Relaxed structures from a DFT study of As on Si's site at the coherent twin boundary on (111) in Si (Fd-3m)

They can include metastable forms, forms that only their symmetry keeps from distorting, and reference structures, such as a clean host or a free molecule. Many lattices were held, and may come from another functional. Learned potentials proposed many of the starting structures, and made any amorphous part.

A periodic cell with the fault and a point defect at one site (1 As and 287 Si atoms, charge +1), relaxed in r2SCAN:
288
Lattice="11.54 -6.6626 0 0 13.3252 0 0 0 37.7229" pbc="T T T"
Si 9.614 -3.33 2.332
Si 3.847 -0.021 2.334
Si 7.698 -0.003 2.33
Si 11.537 0.002 2.332
Si 1.906 3.341 2.334
Si 5.788 3.341 2.334
Si 9.621 3.332 2.332
Si 3.847 6.667 2.33
Si 7.697 6.664 2.332
Si 11.536 6.659 2.33
Si 1.923 9.989 2.332
Si 5.771 9.989 2.332
Si 7.694 -4.442 3.122
Si 11.534 -4.447 3.116
Si 5.778 -1.115 3.116
Si 9.619 -1.112 3.121
Si 3.847 2.22 3.057
Si 7.701 2.215 3.116
Si 1.925 5.56 3.116
Si 5.77 5.56 3.117
Si 9.616 5.551 3.121
Si 0.001 8.883 3.122
Si 3.847 8.885 3.121
Si 1.916 12.21 3.116
Si 7.695 -4.443 5.475
Si 11.53 -4.429 5.469
Si 5.765 -1.128 5.469
Si 9.615 -1.109 5.475
As 3.848 2.22 5.479
Si 7.707 2.234 5.469
Si 1.907 5.555 5.469
Si 5.789 5.555 5.469
Si 9.621 5.553 5.475
Si 0.002 8.883 5.475
Si 3.848 8.879 5.475
Si 1.931 12.197 5.469
Si 7.698 -2.222 6.271
Si 11.535 -2.218 6.274
Si 1.872 1.079 6.29
Si 5.826 1.079 6.29
Si 9.62 1.108 6.271
Si 7.702 4.445 6.274
Si 3.848 4.503 6.29
Si 1.926 7.774 6.271
Si 5.771 7.775 6.271
Si 9.617 7.77 6.271
Si -0.001 11.104 6.271
Si 3.848 11.095 6.274
Si 9.618 -5.551 8.622
Si 7.693 -2.223 8.622
Si 11.537 -2.219 8.625
Si 1.931 1.113 8.641
Si 5.766 1.113 8.641
Si 9.619 1.112 8.622
Si 3.849 4.434 8.641
Si 7.7 4.444 8.625
Si 1.923 7.771 8.622
Si 5.774 7.771 8.622
Si 0.004 11.102 8.622
Si 3.849 11.098 8.625
Si 5.773 -3.334 9.414
Si 9.617 -3.332 9.414
Si 3.849 -0.01 9.418
Si 7.7 -0.003 9.41
Si 1.918 3.335 9.418
Si 5.78 3.335 9.418
Si 9.621 3.331 9.414
Si 0.001 6.663 9.414
Si 3.849 6.666 9.41
Si 7.697 6.663 9.414
Si 11.538 6.659 9.41
Si 1.925 9.991 9.414
Si 5.772 -3.333 11.788
Si 9.618 -3.332 11.787
Si 0.003 0 11.786
Si 3.849 -0.001 11.792
Si 7.694 0 11.786
Si 1.925 3.331 11.792
Si 5.772 3.331 11.792
Si 9.619 3.331 11.787
Si 0.001 6.662 11.788
Si 3.849 6.66 11.786
Si 7.696 6.662 11.787
Si 1.925 9.993 11.787
Si 9.619 -5.553 12.573
Si 7.695 -2.221 12.573
Si 1.925 1.109 12.576
Si 5.772 1.109 12.576
Si 9.618 1.11 12.573
Si 0 4.442 12.575
Si 3.848 4.441 12.576
Si 7.697 4.442 12.575
Si 1.925 7.772 12.573
Si 5.772 7.771 12.573
Si 0.002 11.104 12.573
Si 3.848 11.102 12.575
Si 9.619 -5.553 14.927
Si 3.848 -2.221 14.929
Si 7.695 -2.221 14.927
Si 1.925 1.11 14.929
Si 5.772 1.11 14.929
Si 9.618 1.11 14.927
Si 0.002 4.441 14.929
Si 3.848 4.441 14.93
Si 7.695 4.441 14.929
Si 1.925 7.772 14.927
Si 5.771 7.772 14.927
Si 0.002 11.104 14.927
Si 7.695 -4.442 15.709
Si 1.924 -1.111 15.711
Si 5.771 -1.111 15.711
Si 9.618 -1.111 15.711
Si 0.001 2.22 15.711
Si 3.848 2.22 15.711
Si 7.695 2.22 15.711
Si 1.924 5.552 15.711
Si 5.772 5.552 15.711
Si 9.618 5.552 15.711
Si 0.001 8.883 15.709
Si 3.848 8.883 15.711
Si 7.694 -4.442 18.065
Si 1.924 -1.111 18.066
Si 5.771 -1.111 18.066
Si 9.617 -1.111 18.066
Si 0.001 2.221 18.066
Si 3.847 2.221 18.066
Si 7.694 2.221 18.066
Si 1.924 5.552 18.066
Si 5.771 5.552 18.066
Si 9.617 5.552 18.066
Si 0.001 8.883 18.065
Si 3.847 8.883 18.066
Si 5.771 -3.332 18.849
Si 9.617 -3.332 18.849
Si 0 0 18.849
Si 3.847 0 18.849
Si 7.694 0 18.849
Si 1.924 3.331 18.849
Si 5.77 3.331 18.849
Si 9.617 3.331 18.849
Si 0 6.662 18.849
Si 3.847 6.662 18.849
Si 7.694 6.662 18.849
Si 1.924 9.993 18.849
Si 5.77 -3.331 21.204
Si 9.616 -3.331 21.204
Si -0.001 0 21.205
Si 3.846 0 21.205
Si 7.693 0 21.205
Si 1.923 3.331 21.205
Si 5.77 3.331 21.205
Si 9.616 3.331 21.204
Si -0.001 6.663 21.204
Si 3.846 6.663 21.205
Si 7.693 6.663 21.204
Si 1.923 9.994 21.204
Si 9.616 -5.552 21.988
Si 3.846 -2.221 21.988
Si 7.692 -2.221 21.988
Si 1.923 1.11 21.988
Si 5.769 1.11 21.988
Si 9.616 1.11 21.988
Si -0.001 4.442 21.988
Si 3.846 4.442 21.988
Si 7.693 4.442 21.988
Si 1.922 7.773 21.988
Si 5.769 7.773 21.988
Si -0.001 11.104 21.988
Si 9.615 -5.552 24.343
Si 3.845 -2.221 24.343
Si 7.692 -2.221 24.343
Si 11.538 -2.221 24.343
Si 1.922 1.111 24.343
Si 5.768 1.111 24.343
Si 9.615 1.111 24.343
Si 3.845 4.442 24.343
Si 7.692 4.442 24.343
Si 11.538 4.442 24.343
Si 1.922 7.773 24.343
Si 5.768 7.773 24.343
Si 7.691 -4.442 25.125
Si 11.538 -4.442 25.125
Si 1.921 -1.11 25.125
Si 5.768 -1.11 25.125
Si 9.615 -1.11 25.125
Si 3.845 2.221 25.125
Si 7.691 2.221 25.125
Si 11.538 2.221 25.125
Si 1.921 5.552 25.125
Si 5.768 5.552 25.125
Si 9.615 5.552 25.125
Si 3.845 8.884 25.125
Si 7.691 -4.441 27.479
Si 11.538 -4.442 27.478
Si 1.921 -1.11 27.479
Si 5.768 -1.11 27.479
Si 9.614 -1.11 27.478
Si 3.844 2.221 27.478
Si 7.691 2.221 27.479
Si 11.538 2.221 27.479
Si 1.921 5.553 27.479
Si 5.768 5.553 27.479
Si 9.614 5.553 27.478
Si 3.844 8.884 27.478
Si 5.767 -3.331 28.265
Si 9.614 -3.331 28.265
Si 3.844 0 28.265
Si 7.691 0 28.265
Si 11.537 0 28.265
Si 1.921 3.332 28.264
Si 5.767 3.331 28.265
Si 9.614 3.332 28.265
Si 3.844 6.663 28.265
Si 7.691 6.663 28.265
Si 11.537 6.663 28.265
Si 1.921 9.994 28.265
Si 5.767 -3.331 30.639
Si 9.614 -3.331 30.639
Si 3.844 0 30.638
Si 7.691 0 30.639
Si 11.538 0 30.639
Si 1.921 3.331 30.638
Si 5.767 3.331 30.639
Si 9.614 3.331 30.639
Si 3.844 6.663 30.639
Si 7.691 6.663 30.639
Si 11.537 6.663 30.639
Si 1.921 9.994 30.639
Si 7.691 -4.442 31.425
Si 11.538 -4.441 31.425
Si 1.921 -1.11 31.425
Si 5.768 -1.11 31.425
Si 9.615 -1.111 31.426
Si 3.844 2.221 31.424
Si 7.691 2.221 31.425
Si 11.538 2.221 31.425
Si 1.921 5.552 31.425
Si 5.768 5.552 31.425
Si 9.614 5.552 31.426
Si 3.844 8.884 31.426
Si 11.538 -4.442 33.778
Si 5.768 -1.111 33.778
Si 9.616 -1.111 33.779
Si 3.845 2.221 33.777
Si 7.692 2.22 33.778
Si 11.538 2.221 33.777
Si 1.921 5.552 33.778
Si 5.768 5.552 33.778
Si 9.614 5.551 33.779
Si 3.845 8.884 33.779
Si 7.691 8.883 33.777
Si 1.921 12.214 33.778
Si 3.845 -2.219 34.562
Si 7.692 -2.221 34.56
Si 1.922 1.11 34.56
Si 5.768 1.11 34.56
Si 9.615 1.11 34.56
Si 0 4.441 34.562
Si 3.845 4.441 34.56
Si 7.69 4.441 34.562
Si 11.538 4.441 34.56
Si 1.922 7.773 34.56
Si 5.768 7.773 34.56
Si 9.614 7.773 34.56
Si 7.693 -2.222 36.915
Si 11.539 -2.221 36.918
Si 1.92 1.109 36.915
Si 5.771 1.109 36.915
Si 9.617 1.11 36.915
Si 3.846 4.444 36.915
Si 7.693 4.441 36.918
Si 11.538 4.44 36.915
Si 1.922 7.773 36.915
Si 5.769 7.773 36.915
Si 9.615 7.772 36.915
Si 3.846 11.103 36.918
Si 5.77 -3.331 37.7
Si 9.616 -3.333 37.7
Si 3.846 0.003 37.697
Si 7.695 -0.002 37.698
Si 1.926 3.329 37.697
Si 5.766 3.329 37.698
Si 9.616 3.33 37.7
Si 0 6.663 37.7
Si 3.846 6.664 37.698
Si 7.692 6.663 37.7
Si 11.538 6.661 37.698
Si 1.922 9.994 37.7

A periodic cell with the fault and a point defect at one site (1 As and 287 Si atoms, charge +1), relaxed in r2SCAN:
288
Lattice="11.54 -6.6626 0 0 13.3252 0 0 0 37.7229" pbc="T T T"
Si 9.615 -3.329 2.333
Si 3.846 -0.06 2.315
Si 7.7 -0.004 2.329
Si 11.537 0 2.333
Si 9.617 3.334 2.333
Si 1.87 3.362 2.315
Si 5.822 3.362 2.315
Si 3.846 6.671 2.329
Si 7.696 6.662 2.333
Si 11.533 6.659 2.329
Si 1.924 9.992 2.333
Si 5.768 9.992 2.333
Si 11.529 -4.455 3.137
Si 7.693 -4.442 3.13
Si 5.788 -1.113 3.137
Si 9.619 -1.112 3.131
As 3.847 2.222 3.127
Si 7.705 2.207 3.137
Si 1.93 5.569 3.137
Si 5.764 5.57 3.137
Si 9.614 5.551 3.131
Si 0 8.883 3.13
Si 3.847 8.887 3.131
Si 1.906 12.212 3.137
Si 7.693 -4.441 5.484
Si 11.532 -4.436 5.489
Si 5.769 -1.119 5.489
Si 9.615 -1.109 5.484
Si 3.846 2.221 5.548
Si 7.7 2.226 5.489
Si 1.915 5.556 5.489
Si 5.778 5.556 5.49
Si 9.618 5.553 5.484
Si -0.001 8.884 5.484
Si 3.846 8.882 5.484
Si 1.924 12.206 5.489
Si 7.697 -2.223 6.273
Si 11.535 -2.218 6.275
Si 1.905 1.1 6.27
Si 5.787 1.1 6.271
Si 9.62 1.109 6.273
Si 7.698 4.445 6.276
Si 11.537 4.44 6.273
Si 3.846 4.462 6.27
Si 1.923 7.777 6.273
Si 5.77 7.777 6.273
Si 9.613 7.772 6.273
Si 3.847 11.099 6.275
Si 9.616 -5.551 8.625
Si 7.692 -2.222 8.625
Si 11.538 -2.22 8.627
Si 1.926 1.112 8.627
Si 5.766 1.112 8.628
Si 9.616 1.111 8.625
Si 3.846 4.438 8.627
Si 7.694 4.443 8.627
Si 1.922 7.773 8.625
Si 5.77 7.773 8.625
Si 0 11.103 8.625
Si 3.846 11.102 8.627
Si 5.77 -3.332 9.414
Si 9.616 -3.331 9.414
Si -0.001 0 9.41
Si 3.846 -0.003 9.413
Si 7.693 0 9.41
Si 1.921 3.332 9.414
Si 5.771 3.332 9.414
Si 9.617 3.331 9.413
Si -0.001 6.663 9.414
Si 3.846 6.663 9.41
Si 7.693 6.663 9.413
Si 1.922 9.993 9.413
Si 5.769 -3.331 11.787
Si 9.616 -3.331 11.787
Si 0 0.001 11.785
Si 3.846 0 11.788
Si 7.691 0.001 11.785
Si 1.923 3.331 11.788
Si 5.769 3.331 11.788
Si 9.616 3.331 11.787
Si -0.001 6.663 11.787
Si 3.846 6.662 11.785
Si 7.693 6.663 11.787
Si 1.923 9.994 11.787
Si 9.616 -5.552 12.572
Si 3.846 -2.221 12.573
Si 7.692 -2.22 12.572
Si 1.922 1.11 12.573
Si 5.769 1.11 12.573
Si 9.615 1.11 12.572
Si -0.001 4.442 12.573
Si 3.846 4.442 12.574
Si 7.692 4.442 12.573
Si 1.923 7.773 12.572
Si 5.769 7.773 12.572
Si -0.001 11.105 12.572
Si 9.616 -5.552 14.926
Si 3.846 -2.22 14.927
Si 7.693 -2.22 14.926
Si 1.923 1.111 14.927
Si 5.769 1.111 14.927
Si 9.616 1.11 14.926
Si 0 4.442 14.927
Si 3.846 4.442 14.927
Si 7.692 4.442 14.927
Si 1.923 7.773 14.926
Si 5.769 7.773 14.926
Si -0.001 11.105 14.926
Si 7.693 -4.442 15.708
Si 1.922 -1.111 15.709
Si 5.769 -1.11 15.709
Si 9.616 -1.11 15.709
Si -0.001 2.221 15.709
Si 3.846 2.221 15.71
Si 7.693 2.221 15.709
Si 1.923 5.552 15.709
Si 5.769 5.552 15.709
Si 9.616 5.552 15.709
Si -0.001 8.884 15.708
Si 3.846 8.884 15.709
Si 7.693 -4.442 18.063
Si 1.923 -1.111 18.065
Si 5.77 -1.111 18.064
Si 9.616 -1.111 18.064
Si 0 2.221 18.065
Si 3.846 2.221 18.065
Si 7.693 2.221 18.064
Si 1.923 5.552 18.064
Si 5.77 5.552 18.064
Si 9.616 5.552 18.064
Si 0 8.883 18.063
Si 3.846 8.883 18.064
Si 5.77 -3.332 18.847
Si 9.616 -3.332 18.847
Si -0.001 0 18.848
Si 3.846 0 18.848
Si 7.693 0 18.847
Si 1.923 3.331 18.848
Si 5.77 3.331 18.848
Si 9.616 3.331 18.847
Si 0 6.663 18.847
Si 3.846 6.663 18.848
Si 7.693 6.663 18.847
Si 1.923 9.994 18.847
Si 5.77 -3.332 21.203
Si 9.617 -3.332 21.203
Si 0 0 21.203
Si 3.847 0 21.203
Si 7.693 0 21.203
Si 1.924 3.331 21.203
Si 5.77 3.331 21.203
Si 9.617 3.331 21.202
Si 0 6.662 21.203
Si 3.847 6.662 21.203
Si 7.694 6.662 21.202
Si 1.924 9.993 21.203
Si 9.617 -5.553 21.986
Si 3.847 -2.221 21.986
Si 7.693 -2.221 21.986
Si 1.923 1.11 21.986
Si 5.77 1.11 21.986
Si 9.617 1.11 21.986
Si 0 4.441 21.986
Si 3.847 4.441 21.986
Si 7.693 4.441 21.986
Si 1.923 7.773 21.986
Si 5.77 7.773 21.986
Si 0 11.104 21.986
Si 9.617 -5.553 24.341
Si 3.847 -2.222 24.341
Si 7.694 -2.221 24.341
Si 1.924 1.11 24.341
Si 5.771 1.11 24.341
Si 9.617 1.11 24.341
Si 0.001 4.441 24.341
Si 3.847 4.441 24.341
Si 7.694 4.441 24.341
Si 1.924 7.772 24.341
Si 5.771 7.772 24.341
Si 0.001 11.104 24.341
Si 7.694 -4.442 25.123
Si 1.924 -1.111 25.124
Si 5.77 -1.111 25.123
Si 9.617 -1.111 25.123
Si 0 2.22 25.124
Si 3.847 2.22 25.124
Si 7.694 2.22 25.123
Si 1.924 5.552 25.124
Si 5.77 5.552 25.124
Si 9.617 5.552 25.123
Si 0 8.883 25.123
Si 3.847 8.883 25.124
Si 7.694 -4.442 27.477
Si 1.924 -1.111 27.477
Si 5.771 -1.111 27.477
Si 9.618 -1.111 27.477
Si 0.001 2.22 27.477
Si 3.848 2.22 27.477
Si 7.695 2.22 27.477
Si 1.925 5.552 27.477
Si 5.771 5.552 27.477
Si 9.618 5.552 27.477
Si 0.001 8.883 27.477
Si 3.848 8.882 27.477
Si 5.771 -3.332 28.263
Si 9.617 -3.332 28.263
Si 0.001 -0.001 28.264
Si 3.847 -0.001 28.263
Si 7.694 -0.001 28.264
Si 1.924 3.331 28.263
Si 5.771 3.331 28.263
Si 9.618 3.331 28.263
Si 0.001 6.662 28.263
Si 3.848 6.662 28.264
Si 7.694 6.662 28.263
Si 1.924 9.993 28.263
Si 5.77 -3.332 30.637
Si 9.617 -3.332 30.637
Si 0 -0.001 30.638
Si 3.847 -0.001 30.637
Si 7.695 -0.001 30.638
Si 1.924 3.331 30.637
Si 5.771 3.331 30.637
Si 9.618 3.331 30.637
Si 0 6.662 30.637
Si 3.847 6.662 30.638
Si 7.694 6.662 30.637
Si 1.924 9.993 30.637
Si 7.694 -4.442 31.423
Si 1.924 -1.111 31.423
Si 5.771 -1.111 31.423
Si 9.618 -1.112 31.425
Si 0 2.221 31.423
Si 3.848 2.22 31.421
Si 7.695 2.221 31.423
Si 1.924 5.552 31.423
Si 5.771 5.552 31.423
Si 9.617 5.551 31.425
Si 0.001 8.883 31.423
Si 3.847 8.884 31.425
Si 7.693 -4.442 33.775
Si 11.539 -4.442 33.776
Si 5.771 -1.112 33.776
Si 9.618 -1.111 33.778
Si 3.847 2.22 33.774
Si 7.695 2.221 33.776
Si 1.923 5.553 33.776
Si 5.771 5.553 33.776
Si 9.616 5.551 33.778
Si 0 8.883 33.775
Si 3.847 8.884 33.779
Si 1.923 12.213 33.776
Si 9.616 -5.553 34.559
Si 3.847 -2.219 34.562
Si 7.694 -2.222 34.559
Si 1.923 1.11 34.555
Si 5.771 1.11 34.554
Si 9.618 1.11 34.559
Si 0.002 4.44 34.562
Si 3.847 4.442 34.554
Si 7.692 4.44 34.562
Si 1.923 7.774 34.559
Si 5.771 7.774 34.559
Si -0.001 11.103 34.559
Si 9.615 -5.552 36.914
Si 7.694 -2.222 36.913
Si 11.536 -2.218 36.919
Si 1.915 1.106 36.91
Si 5.777 1.106 36.909
Si 9.618 1.111 36.914
Si 7.696 4.444 36.919
Si 11.539 4.44 36.914
Si 3.846 4.451 36.909
Si 1.922 7.775 36.914
Si 5.771 7.775 36.914
Si 3.846 11.1 36.919
Si 5.773 -3.331 37.702
Si 9.616 -3.333 37.702
Si 3.847 0.007 37.685
Si 7.698 -0.003 37.699
Si 1.93 3.328 37.685
Si 5.763 3.327 37.685
Si 9.617 3.329 37.702
Si 0.001 6.665 37.702
Si 3.847 6.669 37.699
Si 7.692 6.665 37.702
Si 11.535 6.66 37.7
Si 1.921 9.994 37.702

A periodic cell with the fault and a point defect at one site (1 As and 287 Si atoms, charge +1), relaxed in r2SCAN:
288
Lattice="11.54 -6.6626 0 0 13.3252 0 0 0 37.7229" pbc="T T T"
Si 1.942 9.99 -0.004
Si 5.768 -3.329 2.344
Si 9.609 -3.326 2.348
Si 3.854 0.006 2.348
Si 7.693 0.001 2.343
Si 1.931 3.337 2.348
Si 5.772 3.333 2.344
Si 9.617 3.324 2.348
Si 0 6.662 2.343
Si 3.847 6.664 2.343
Si 7.686 6.668 2.349
Si 1.923 9.986 2.349
Si 0 0 2.408
Si 7.689 -4.438 3.135
Si 1.942 -1.119 3.13
Si 5.774 -1.111 3.133
Si 9.616 -1.105 3.133
Si 0 2.243 3.13
Si 3.851 2.225 3.135
Si 7.69 2.22 3.133
Si 9.599 5.543 3.13
Si 1.924 5.558 3.133
Si 5.766 5.552 3.133
Si 0 8.88 3.135
Si 3.85 8.882 3.133
Si 7.691 -4.438 5.489
Si 1.92 -1.106 5.49
Si 5.77 -1.107 5.487
Si 9.616 -1.108 5.487
Si 0 2.22 5.49
Si 3.848 2.225 5.489
Si 7.693 2.223 5.487
Si 1.924 5.555 5.487
Si 5.769 5.556 5.487
Si 9.619 5.557 5.49
Si 0 8.884 5.489
Si 3.846 8.886 5.487
Si 9.614 -5.548 6.272
Si 3.847 -2.218 6.269
Si 7.693 -2.217 6.272
Si 1.925 1.115 6.272
Si 5.771 1.113 6.272
Si 9.616 1.113 6.272
Si 0 4.445 6.269
Si 3.847 4.445 6.272
Si 7.692 4.444 6.269
Si 1.923 7.775 6.272
Si 5.769 7.776 6.272
Si 0 11.105 6.272
Si 9.616 -5.549 8.625
Si 3.844 -2.217 8.623
Si 7.692 -2.217 8.624
Si 1.923 1.114 8.625
Si 5.77 1.114 8.624
Si 9.616 1.113 8.624
Si -0.001 4.443 8.623
Si 3.846 4.445 8.624
Si 7.694 4.446 8.623
Si 1.923 7.776 8.624
Si 5.769 7.776 8.624
Si -0.001 11.108 8.625
Si 5.769 -3.327 9.41
Si 9.616 -3.328 9.411
Si 0 0.003 9.411
Si 3.847 0.004 9.411
Si 7.693 0.003 9.411
Si 1.923 3.335 9.411
Si 5.77 3.335 9.41
Si 9.616 3.334 9.411
Si 0 6.665 9.41
Si 3.846 6.666 9.411
Si 7.693 6.666 9.411
Si 1.923 9.997 9.411
Si 5.769 -3.328 11.784
Si 9.616 -3.329 11.785
Si 0 0.003 11.785
Si 3.846 0.003 11.785
Si 7.693 0.003 11.785
Si 1.923 3.334 11.785
Si 5.77 3.335 11.784
Si 9.616 3.334 11.785
Si 0 6.664 11.784
Si 3.846 6.665 11.785
Si 7.693 6.665 11.785
Si 1.923 9.997 11.785
Si 9.616 -5.55 12.571
Si 3.846 -2.218 12.571
Si 7.692 -2.218 12.57
Si 1.923 1.113 12.571
Si 5.769 1.113 12.571
Si 9.616 1.113 12.571
Si -0.001 4.444 12.571
Si 3.846 4.444 12.571
Si 7.693 4.445 12.571
Si 1.922 7.776 12.571
Si 5.769 7.776 12.571
Si -0.001 11.107 12.571
Si 9.616 -5.55 14.924
Si 3.847 -2.219 14.924
Si 7.693 -2.219 14.924
Si 1.923 1.112 14.924
Si 5.77 1.112 14.924
Si 9.617 1.112 14.924
Si 0 4.443 14.925
Si 3.847 4.443 14.924
Si 7.693 4.443 14.925
Si 1.923 7.775 14.924
Si 5.77 7.775 14.924
Si 0 11.106 14.924
Si 7.693 -4.44 15.707
Si 1.923 -1.109 15.707
Si 5.77 -1.109 15.707
Si 9.616 -1.109 15.707
Si 0 2.222 15.707
Si 3.847 2.222 15.707
Si 7.693 2.222 15.707
Si 1.923 5.554 15.707
Si 5.77 5.554 15.707
Si 9.617 5.554 15.707
Si 0 8.885 15.707
Si 3.846 8.885 15.707
Si 7.693 -4.441 18.062
Si 1.924 -1.11 18.062
Si 5.77 -1.11 18.062
Si 9.617 -1.11 18.062
Si 0 2.222 18.062
Si 3.847 2.222 18.062
Si 7.694 2.222 18.062
Si 1.924 5.553 18.062
Si 5.77 5.553 18.062
Si 9.617 5.553 18.062
Si 0 8.884 18.062
Si 3.847 8.884 18.062
Si 5.77 -3.331 18.846
Si 9.617 -3.331 18.845
Si 0 0 18.845
Si 3.847 0.001 18.845
Si 7.693 0 18.845
Si 1.923 3.332 18.845
Si 5.77 3.332 18.845
Si 9.617 3.332 18.845
Si 0 6.663 18.845
Si 3.847 6.663 18.845
Si 7.693 6.663 18.845
Si 1.923 9.994 18.845
Si 5.771 -3.332 21.201
Si 9.617 -3.332 21.201
Si 0 0 21.201
Si 3.847 0 21.201
Si 7.694 0 21.201
Si 1.924 3.331 21.201
Si 5.77 3.331 21.201
Si 9.617 3.331 21.201
Si 0 6.662 21.201
Si 3.847 6.662 21.201
Si 7.694 6.662 21.201
Si 1.924 9.993 21.201
Si 9.617 -5.553 21.984
Si 3.847 -2.222 21.984
Si 7.694 -2.221 21.984
Si 1.924 1.11 21.984
Si 5.77 1.11 21.984
Si 9.617 1.11 21.984
Si 0 4.441 21.984
Si 3.847 4.441 21.984
Si 7.694 4.441 21.984
Si 1.924 7.772 21.984
Si 5.77 7.772 21.984
Si 0 11.104 21.984
Si 9.617 -5.554 24.339
Si 3.848 -2.223 24.339
Si 7.694 -2.222 24.339
Si 1.924 1.109 24.339
Si 5.771 1.108 24.339
Si 9.617 1.109 24.339
Si 0.001 4.44 24.339
Si 3.847 4.44 24.339
Si 7.694 4.44 24.339
Si 1.924 7.772 24.339
Si 5.771 7.771 24.339
Si 0.001 11.103 24.339
Si 5.771 -1.113 25.122
Si 9.618 -1.112 25.122
Si 0.001 2.219 25.122
Si 3.847 2.219 25.121
Si 7.694 2.219 25.122
Si 5.771 5.55 25.122
Si 1.924 5.551 25.122
Si 9.617 5.55 25.122
Si 0.001 8.882 25.121
Si 3.848 8.882 25.122
Si 7.694 8.882 25.121
Si 1.924 12.213 25.122
Si 5.771 -1.113 27.476
Si 9.618 -1.112 27.476
Si 0.001 2.219 27.475
Si 3.847 2.218 27.475
Si 7.694 2.219 27.476
Si 5.771 5.549 27.476
Si 9.618 5.55 27.475
Si 1.924 5.55 27.476
Si 0.001 8.882 27.475
Si 3.848 8.881 27.476
Si 7.695 8.881 27.475
Si 1.925 12.212 27.475
Si 9.618 -3.334 28.261
Si 3.848 -0.002 28.261
Si 7.694 -0.002 28.262
Si 1.924 3.329 28.261
Si 5.77 3.328 28.263
Si 9.618 3.329 28.261
Si 0.001 6.662 28.263
Si 3.848 6.66 28.262
Si 7.694 6.66 28.261
Si 1.924 9.991 28.261
Si 5.772 9.991 28.263
Si 0.001 13.323 28.261
Si 9.617 -3.332 30.635
Si 3.849 -0.003 30.635
Si 7.694 -0.003 30.635
Si 1.925 3.33 30.635
Si 5.77 3.328 30.638
Si 9.616 3.328 30.635
Si 0.001 6.661 30.637
Si 3.848 6.66 30.635
Si 7.693 6.66 30.635
Si 1.925 9.99 30.635
Si 5.772 9.991 30.638
Si 0.001 13.323 30.635
Si 5.772 -1.113 31.423
Si 9.618 -1.112 31.423
Si 0.001 2.219 31.418
Si 3.845 2.217 31.424
Si 7.694 2.218 31.423
Si 5.77 5.549 31.423
Si 9.617 5.55 31.418
Si 1.925 5.551 31.423
Si 0.001 8.884 31.424
Si 3.849 8.881 31.423
Si 7.697 8.88 31.424
Si 1.925 12.212 31.418
Si 5.773 -1.113 33.775
Si 9.616 -1.111 33.775
Si 0.001 2.228 33.771
Si 3.852 2.222 33.779
Si 7.693 2.217 33.775
Si 9.609 5.546 33.771
Si 1.925 5.552 33.775
Si 5.769 5.55 33.775
Si 0.001 8.876 33.779
Si 3.848 8.88 33.775
Si 7.689 8.884 33.779
Si 1.932 12.208 33.771
Si 9.623 -5.557 34.544
Si 1.919 1.105 34.544
Si 0.001 11.109 34.545
Si 3.853 -2.226 34.56
Si 7.696 -2.221 34.563
Si 5.771 1.106 34.563
Si 9.615 1.109 34.563
Si 0.001 4.446 34.56
Si 3.846 4.442 34.563
Si 7.689 4.437 34.56
Si 1.926 7.772 34.563
Si 5.77 7.769 34.563
Si 9.563 -5.522 36.897
Si 3.854 -2.225 36.913
Si 7.691 -2.221 36.916
Si 1.978 1.141 36.898
Si 5.772 1.112 36.916
Si 9.618 1.107 36.916
Si 0 4.449 36.913
Si 3.85 4.441 36.916
Si 7.687 4.437 36.913
Si 1.922 7.77 36.916
Si 5.769 7.775 36.916
Si 0 11.041 36.898
Si 5.774 -3.334 37.713
Si 9.623 -3.314 37.719
As 0 0 37.708
Si 3.859 -0.014 37.719
Si 7.694 0 37.712
Si 1.918 3.348 37.719
Si 5.767 3.329 37.713
Si 9.599 3.327 37.719
Si 7.681 6.648 37.719
Si 0 6.666 37.713
Si 3.847 6.662 37.712
